Relaxed structures: P63/mmc Ti3SiC2(0001) on I-42d MgGeAs2(100)

8 cells of Ti3SiC2(0001) on 1 of MgGeAs2(100), with [11-20] along [010]; the film is strained by +4.2% and −3.1% in the plane and −0.4% along its normal. The learned potential PET-MAD placed the film on the substrate, for up to three pairs of terminations. DFT then relaxed up to 6 Å on each side of the interface, with the rest of the substrate held and the rest of the film rigid, and the same atoms of each slab alone.

The interface (32 As, 32 C, 16 Ge, 16 Mg, 16 Si and 48 Ti atoms), relaxed in r2SCAN+rVV10:
160
Lattice="5.9442 0 0 0 11.0707 0 0 0 53.76" pbc="T T F"
Ge 5.195 6.564 6.777
As 1.996 1.575 8.305
As 5.16 4.82 8.377
As 0.971 6.608 8.547
As 4.222 9.341 8.558
Mg 0.305 10.849 8.568
Mg 0.186 2.727 9.846
Ge 2.981 0.026 9.887
Mg 3.047 5.483 9.873
Ge 5.836 8.231 10.069
As 1.452 9.689 11.265
As 4.361 1.4 11.399
As 4.523 6.864 11.534
As 1.506 4.16 11.577
Mg 0 0 12.935
Ge 2.972 2.768 12.935
Ge 0 5.535 12.935
Mg 2.972 8.303 12.935
As 4.458 4.152 14.274
As 1.633 1.384 14.421
As 1.339 6.919 14.421
As 4.458 9.687 14.568
Ge 2.972 0 15.907
Mg 0 2.768 15.907
Mg 2.972 5.535 15.907
Ge 0 8.303 15.907
As 1.486 9.687 17.247
As 4.311 1.384 17.393
As 4.605 6.919 17.393
As 1.486 4.152 17.54
Mg 0 0 18.88
Ge 2.972 2.768 18.88
Ge 0 5.535 18.88
Mg 2.972 8.303 18.88
As 4.458 4.152 20.219
As 1.633 1.384 20.366
As 1.339 6.919 20.366
As 4.458 9.687 20.512
Ge 2.972 0 21.852
Mg 0 2.768 21.852
Mg 2.972 5.535 21.852
Ge 0 8.303 21.852
As 1.486 9.687 23.191
As 4.311 1.384 23.338
As 4.605 6.919 23.338
As 1.486 4.152 23.485
Mg 0 0 24.824
Ge 2.972 2.768 24.824
Ge 0 5.535 24.824
Mg 2.972 8.303 24.824
As 4.37 4.282 26.11
As 1.325 6.89 26.283
As 4.303 9.811 26.41
As 1.841 1.253 26.512
Mg 5.893 2.746 27.446
Ge 5.664 8.2 27.474
Mg 2.769 5.513 27.831
Mg 3.453 9.787 28.785
Ge 2.329 1.327 29.093
Ge 3.62 3.473 29.244
As 5.114 1.059 29.297
As 4.296 7.097 29.299
As 0.919 9.2 29.345
As 0.916 4.268 29.375
Ti 0.75 0.141 31.207
Ti 3.742 0.183 31.333
Ti 5.218 2.902 31.302
Ti 3.7 5.626 31.312
Ti 2.294 8.456 31.303
Ti 5.22 8.46 31.307
Ti 2.198 2.923 31.355
Ti 0.729 5.68 31.351
C 0.739 1.961 32.386
C 3.72 1.976 32.399
C 2.217 4.752 32.423
C 5.196 4.757 32.378
C 0.766 7.548 32.366
C 3.74 7.49 32.403
C 2.24 10.274 32.355
C 5.223 10.306 32.37
Ti 2.226 1.053 33.674
Ti 5.217 1.059 33.675
Ti 0.741 3.829 33.701
Ti 3.716 3.823 33.69
Ti 2.241 6.6 33.677
Ti 5.205 6.609 33.683
Ti 0.759 9.38 33.66
Ti 3.731 9.374 33.676
C 0.751 0.143 34.945
C 2.239 8.453 34.946
C 5.212 8.454 34.947
C 3.722 0.142 34.951
C 2.233 2.909 34.951
C 5.205 2.912 34.954
C 0.75 5.684 34.951
C 3.723 5.686 34.955
Ti 0.75 1.985 36.051
Ti 3.722 1.985 36.051
Ti 2.236 4.753 36.051
Ti 5.208 4.753 36.051
Ti 0.75 7.52 36.051
Ti 3.722 7.52 36.051
Ti 2.236 10.288 36.051
Ti 5.208 10.288 36.051
Si 2.24 1.015 38.065
Si 5.212 1.015 38.065
Si 0.754 3.783 38.065
Si 3.726 3.783 38.065
Si 2.24 6.55 38.065
Si 5.212 6.55 38.065
Si 0.754 9.318 38.065
Si 3.726 9.318 38.065
Ti 0.753 1.984 40.079
Ti 3.725 1.984 40.079
Ti 2.24 4.752 40.079
Ti 5.212 4.752 40.079
Ti 0.753 7.52 40.079
Ti 3.725 7.52 40.079
Ti 2.24 10.287 40.079
Ti 5.212 10.287 40.079
C 0.752 0.147 41.181
C 3.724 0.147 41.181
C 2.238 2.915 41.181
C 5.21 2.915 41.181
C 0.752 5.683 41.181
C 3.724 5.683 41.181
C 2.238 8.45 41.181
C 5.21 8.45 41.181
Ti 2.238 1.071 42.465
Ti 5.21 1.071 42.465
Ti 0.751 3.838 42.465
Ti 3.724 3.838 42.465
Ti 2.238 6.606 42.465
Ti 5.21 6.606 42.465
Ti 0.751 9.374 42.465
Ti 3.724 9.374 42.465
C 0.751 1.993 43.743
C 3.723 1.993 43.743
C 2.237 4.761 43.743
C 5.209 4.761 43.743
C 0.751 7.529 43.743
C 3.723 7.529 43.743
C 2.237 10.296 43.743
C 5.209 10.296 43.743
Ti 0.752 0.151 44.847
Ti 3.724 0.151 44.847
Ti 2.238 2.918 44.847
Ti 5.21 2.918 44.847
Ti 0.752 5.686 44.847
Ti 3.724 5.686 44.847
Ti 2.238 8.454 44.847
Ti 5.21 8.454 44.847
Si 2.227 1.096 47.004
Si 5.199 1.096 47.004
Si 0.741 3.864 47.004
Si 3.713 3.864 47.004
Si 2.227 6.632 47.004
Si 5.199 6.632 47.004
Si 0.741 9.399 47.004
Si 3.713 9.399 47.004

The strained slab of P63/mmc Ti3SiC2(0001) alone (32 C, 16 Si and 48 Ti atoms), relaxed in r2SCAN+rVV10:
96
Lattice="5.9442 0 0 0 11.0707 0 0 0 28.8" pbc="T T F"
Ti 0.745 0.136 6.572
Ti 3.718 0.136 6.571
Ti 2.231 2.903 6.572
Ti 5.204 2.904 6.571
Ti 0.745 5.671 6.571
Ti 3.718 5.671 6.572
Ti 2.232 8.439 6.572
Ti 5.204 8.439 6.571
C 0.746 1.964 7.586
C 3.718 1.964 7.585
C 2.232 4.732 7.585
C 5.204 4.732 7.585
C 0.746 7.5 7.586
C 3.718 7.5 7.585
C 2.232 10.267 7.585
C 5.204 10.267 7.585
Ti 2.232 1.053 8.924
Ti 5.204 1.053 8.925
Ti 0.746 3.821 8.924
Ti 3.717 3.821 8.924
Ti 2.232 6.589 8.924
Ti 5.204 6.589 8.924
Ti 0.746 9.357 8.924
Ti 3.718 9.356 8.925
C 0.746 0.133 10.183
C 3.718 0.133 10.183
C 2.232 2.901 10.183
C 5.204 2.901 10.183
C 0.746 5.668 10.183
C 3.718 5.668 10.183
C 2.232 8.436 10.183
C 5.204 8.436 10.183
Ti 0.746 1.969 11.28
Ti 3.718 1.969 11.28
Ti 2.232 4.737 11.28
Ti 5.204 4.737 11.28
Ti 0.746 7.505 11.28
Ti 3.718 7.505 11.28
Ti 2.232 10.272 11.28
Ti 5.204 10.272 11.28
Si 2.235 0.999 13.294
Si 5.207 0.999 13.294
Si 0.749 3.767 13.294
Si 3.721 3.767 13.294
Si 2.235 6.535 13.294
Si 5.207 6.535 13.294
Si 0.749 9.302 13.294
Si 3.721 9.302 13.294
Ti 0.749 1.969 15.308
Ti 3.721 1.969 15.308
Ti 2.235 4.737 15.308
Ti 5.207 4.737 15.308
Ti 0.749 7.504 15.308
Ti 3.721 7.504 15.308
Ti 2.235 10.272 15.308
Ti 5.207 10.272 15.308
C 0.748 0.132 16.41
C 3.72 0.132 16.41
C 2.234 2.9 16.41
C 5.206 2.9 16.41
C 0.748 5.667 16.41
C 3.72 5.667 16.41
C 2.234 8.435 16.41
C 5.206 8.435 16.41
Ti 2.233 1.055 17.694
Ti 5.205 1.055 17.694
Ti 0.747 3.823 17.694
Ti 3.719 3.823 17.694
Ti 2.233 6.591 17.694
Ti 5.205 6.591 17.694
Ti 0.747 9.358 17.694
Ti 3.719 9.358 17.694
C 0.747 1.978 18.972
C 3.719 1.978 18.972
C 2.233 4.745 18.972
C 5.205 4.745 18.972
C 0.747 7.513 18.972
C 3.719 7.513 18.972
C 2.233 10.281 18.972
C 5.205 10.281 18.972
Ti 0.747 0.135 20.076
Ti 3.719 0.135 20.076
Ti 2.233 2.903 20.076
Ti 5.205 2.903 20.076
Ti 0.747 5.67 20.076
Ti 3.719 5.67 20.076
Ti 2.233 8.438 20.076
Ti 5.205 8.438 20.076
Si 2.222 1.081 22.233
Si 5.194 1.081 22.233
Si 0.736 3.849 22.233
Si 3.708 3.849 22.233
Si 2.222 6.616 22.233
Si 5.194 6.616 22.233
Si 0.736 9.384 22.233
Si 3.708 9.384 22.233

The interface (32 As, 32 C, 16 Ge, 16 Mg, 16 Si and 48 Ti atoms), relaxed in r2SCAN+rVV10:
160
Lattice="5.9442 0 0 0 11.0707 0 0 0 53.76" pbc="T T F"
As 1.132 0.445 6.629
As 5.215 9.897 6.841
Ge 0.494 8.209 8.217
Ge 3.019 10.814 8.212
Mg 0.389 2.212 8.391
Mg 2.403 6.348 8.603
As 4.199 1.449 9.549
As 4.728 6.975 9.543
As 1.48 4.18 9.754
As 1.678 9.609 9.834
Mg 5.89 0.035 11.124
Ge 2.978 2.789 11.149
Ge 5.895 5.535 11.128
Mg 3.146 8.166 11.275
As 4.458 4.152 12.499
As 1.633 1.384 12.646
As 1.339 6.919 12.646
As 4.458 9.687 12.793
Ge 2.972 0 14.132
Mg 0 2.768 14.132
Mg 2.972 5.535 14.132
Ge 0 8.303 14.132
As 1.486 9.687 15.471
As 4.311 1.384 15.618
As 4.605 6.919 15.618
As 1.486 4.152 15.765
Mg 0 0 17.104
Ge 2.972 2.768 17.104
Ge 0 5.535 17.104
Mg 2.972 8.303 17.104
As 4.458 4.152 18.443
As 1.633 1.384 18.59
As 1.339 6.919 18.59
As 4.458 9.687 18.737
Ge 2.972 0 20.076
Mg 0 2.768 20.076
Mg 2.972 5.535 20.076
Ge 0 8.303 20.076
As 1.486 9.687 21.415
As 4.311 1.384 21.562
As 4.605 6.919 21.562
As 1.486 4.152 21.709
Mg 0 0 23.048
Ge 2.972 2.768 23.048
Ge 0 5.535 23.048
Mg 2.972 8.303 23.048
As 4.458 4.152 24.387
As 1.633 1.384 24.534
As 1.339 6.919 24.534
As 4.458 9.687 24.681
Ge 2.94 11.064 25.946
Ge 0.007 8.283 25.973
Mg 5.713 2.602 26.06
Mg 2.976 5.513 26.168
As 1.444 9.743 27.237
As 1.271 4.015 27.593
As 4.642 7.094 27.596
As 3.989 1.272 27.726
Mg 3.629 9.379 28.694
Mg 0.122 0.157 28.905
Ge 0.189 5.696 29.047
Ge 2.081 2.228 29.2
As 4.006 4.146 29.567
As 2.109 7.413 29.604
Ti 4.124 0.692 31.426
Ti 4.042 6.204 31.416
Ti 1.15 0.811 31.509
Ti 2.633 3.505 31.544
Ti 5.584 3.526 31.49
Ti 2.578 8.99 31.523
Ti 5.585 9.062 31.479
Ti 1.072 6.295 31.57
C 4.115 2.555 32.543
C 4.096 8.093 32.508
C 2.621 10.893 32.505
C 5.581 10.868 32.531
C 1.124 2.568 32.581
C 5.53 5.316 32.577
C 2.593 5.352 32.565
C 1.099 8.113 32.614
Ti 4.087 9.963 33.847
Ti 5.577 1.649 33.851
Ti 2.619 1.65 33.858
Ti 1.107 4.42 33.867
Ti 4.087 4.424 33.867
Ti 2.603 7.186 33.866
Ti 5.553 7.191 33.859
Ti 1.114 9.967 33.857
C 1.118 0.738 35.129
C 4.088 0.733 35.121
C 2.599 3.502 35.13
C 5.571 3.502 35.129
C 1.109 6.275 35.131
C 4.082 6.271 35.128
C 2.603 9.044 35.121
C 5.57 9.04 35.123
Ti 1.113 2.575 36.224
Ti 4.085 2.575 36.224
Ti 2.599 5.342 36.224
Ti 5.571 5.342 36.224
Ti 1.113 8.11 36.224
Ti 4.085 8.11 36.224
Ti 2.599 10.878 36.224
Ti 5.571 10.878 36.224
Si 2.602 1.605 38.238
Si 5.574 1.605 38.238
Si 1.116 4.372 38.238
Si 4.088 4.372 38.238
Si 2.602 7.14 38.238
Si 5.574 7.14 38.238
Si 1.116 9.908 38.238
Si 4.088 9.908 38.238
Ti 1.116 2.574 40.252
Ti 4.088 2.574 40.252
Ti 2.602 5.342 40.252
Ti 5.574 5.342 40.252
Ti 1.116 8.11 40.252
Ti 4.088 8.11 40.252
Ti 2.602 10.877 40.252
Ti 5.574 10.877 40.252
C 1.115 0.737 41.354
C 4.087 0.737 41.354
C 2.601 3.505 41.354
C 5.573 3.505 41.354
C 1.115 6.273 41.354
C 4.087 6.273 41.354
C 2.601 9.04 41.354
C 5.573 9.04 41.354
Ti 2.6 1.661 42.639
Ti 5.572 1.661 42.639
Ti 1.114 4.428 42.639
Ti 4.086 4.428 42.639
Ti 2.6 7.196 42.639
Ti 5.572 7.196 42.639
Ti 1.114 9.964 42.639
Ti 4.086 9.964 42.639
C 1.114 2.583 43.917
C 4.086 2.583 43.917
C 2.6 5.351 43.917
C 5.572 5.351 43.917
C 1.114 8.118 43.917
C 4.086 8.118 43.917
C 2.6 10.886 43.917
C 5.572 10.886 43.917
Ti 1.114 0.741 45.021
Ti 4.086 0.741 45.021
Ti 2.6 3.508 45.021
Ti 5.572 3.508 45.021
Ti 1.114 6.276 45.021
Ti 4.086 6.276 45.021
Ti 2.6 9.044 45.021
Ti 5.572 9.044 45.021
Si 2.589 1.686 47.177
Si 5.561 1.686 47.177
Si 1.103 4.454 47.177
Si 4.075 4.454 47.177
Si 2.589 7.222 47.177
Si 5.561 7.222 47.177
Si 1.103 9.989 47.177
Si 4.075 9.989 47.177
